Relaxed surfaces of FeCuGa (P4/nmm)

Miller indices refer to the conventional cell with roughly a = 3.0 Å, c = 8.5 Å. A slab's termination, or an adsorbate's site, needn't be the most stable one. Unless it was free, the lattice is the bulk crystal's, which may come from another functional.

A (110) slab (10 Cu, 10 Fe and 10 Ga atoms, net moment 25.6 μB), relaxed in r2SCAN:
30
Lattice="4.2166 0 0 0 8.3799 0 0 0 22.5732" pbc="T T F"
Ga 2.108 2.104 6.874
Ga 0 6.276 6.874
Fe 0 0.653 7.086
Cu 0 3.457 7.11
Cu 2.108 4.923 7.11
Fe 2.108 7.727 7.086
Fe 2.108 0.615 9.149
Fe 0 7.765 9.149
Ga 0 2.076 9.208
Cu 2.108 3.465 9.151
Cu 0 4.915 9.151
Ga 2.108 6.304 9.208
Fe 0 0.612 11.287
Ga 2.108 2.065 11.287
Cu 0 3.515 11.287
Cu 2.108 4.865 11.287
Ga 0 6.315 11.287
Fe 2.108 7.768 11.287
Fe 2.108 0.615 13.424
Ga 0 2.076 13.365
Cu 2.108 3.465 13.423
Cu 0 4.915 13.423
Ga 2.108 6.304 13.365
Fe 0 7.765 13.424
Fe 0 0.653 15.487
Cu 0 3.457 15.463
Cu 2.108 4.923 15.463
Fe 2.108 7.727 15.487
Ga 2.108 2.104 15.699
Ga 0 6.276 15.699

A (001) slab (4 Cu, 4 Fe and 4 Ga atoms, net moment 9.5 μB), relaxed in r2SCAN with the first 5 atoms held:
12
Lattice="2.9816 0 0 0 2.9816 0 0 0 29.477" pbc="T T F"
Fe 0.745 0.745 11.343
Fe 2.236 2.236 12.584
Ga 0.745 0.745 14.027
Cu 2.236 2.236 15.45
Cu 0.745 0.745 16.858
Cu 2.236 2.236 7.242
Cu 0.745 0.745 8.475
Ga 2.236 2.236 9.934
Ga 2.236 2.236 18.279
Fe 0.745 0.745 19.688
Fe 2.236 2.236 20.986
Ga 0.745 0.745 22.318

A (111) slab (12 Cu, 12 Fe and 12 Ga atoms, net moment 30.1 μB), relaxed in r2SCAN with the first 14 atoms held:
36
Lattice="4.2166 0 0 2.1083 8.641 0 0 0 26.064" pbc="T T F"
Cu 2.108 1.58 10.816
Cu 4.217 2.946 11.159
Ga 2.108 4.325 11.506
Fe 4.217 5.724 11.858
Fe 2.108 6.928 12.161
Ga 4.217 8.327 12.513
Cu 4.217 1.066 12.86
Cu 2.108 2.431 13.204
Ga 4.217 3.811 13.551
Fe 2.108 5.21 13.903
Fe 4.217 6.414 14.206
Ga 2.108 7.813 14.558
Cu 2.108 0.552 14.905
Cu 4.217 1.917 15.248
Ga 2.108 5.511 7.227
Cu 4.217 4.162 7.317
Fe 4.217 6.779 7.791
Fe 2.108 8.018 8.1
Ga 2.108 0.823 8.201
Cu 4.217 2.033 8.753
Cu 2.108 3.436 8.849
Ga 4.217 4.824 9.565
Fe 2.108 6.266 9.802
Fe 4.217 7.457 10.083
Ga 4.217 0.226 10.499
Ga 2.108 3.271 15.565
Fe 4.217 4.682 15.981
Fe 2.108 5.873 16.262
Ga 4.217 7.314 16.499
Cu 4.217 0.061 17.215
Cu 2.108 1.464 17.311
Ga 4.217 2.674 17.863
Fe 2.108 4.12 17.964
Fe 4.217 5.36 18.273
Cu 4.217 7.977 18.747
Ga 2.108 6.627 18.837

A (102) slab (10 Cu, 10 Fe and 10 Ga atoms, net moment 25.3 μB), relaxed in r2SCAN:
30
Lattice="2.9816 0 0 0 10.285 0 0 0 25.7913" pbc="T T F"
Fe 2.236 4.829 7.248
Ga 0.745 2.797 7.403
Cu 2.236 0.837 7.951
Ga 2.236 7.186 8.337
Cu 0.745 9.148 8.302
Fe 0.745 5.209 9.055
Fe 2.236 3.341 9.558
Ga 0.745 1.307 9.901
Cu 2.236 9.544 10.265
Cu 0.745 7.506 10.514
Ga 2.236 5.548 11.122
Fe 0.745 3.482 11.468
Fe 2.236 1.573 11.934
Ga 0.745 9.81 12.293
Cu 2.236 7.779 12.578
Cu 0.745 5.79 13.213
Ga 2.236 3.759 13.498
Fe 0.745 1.71 13.858
Fe 2.236 10.086 14.323
Ga 0.745 8.02 14.669
Cu 2.236 6.063 15.277
Cu 0.745 4.024 15.527
Ga 2.236 1.976 15.891
Fe 0.745 10.227 16.233
Fe 2.236 8.359 16.736
Cu 2.236 4.421 17.49
Ga 0.745 6.382 17.455
Cu 0.745 2.446 17.84
Ga 2.236 0.486 18.389
Fe 0.745 8.739 18.543
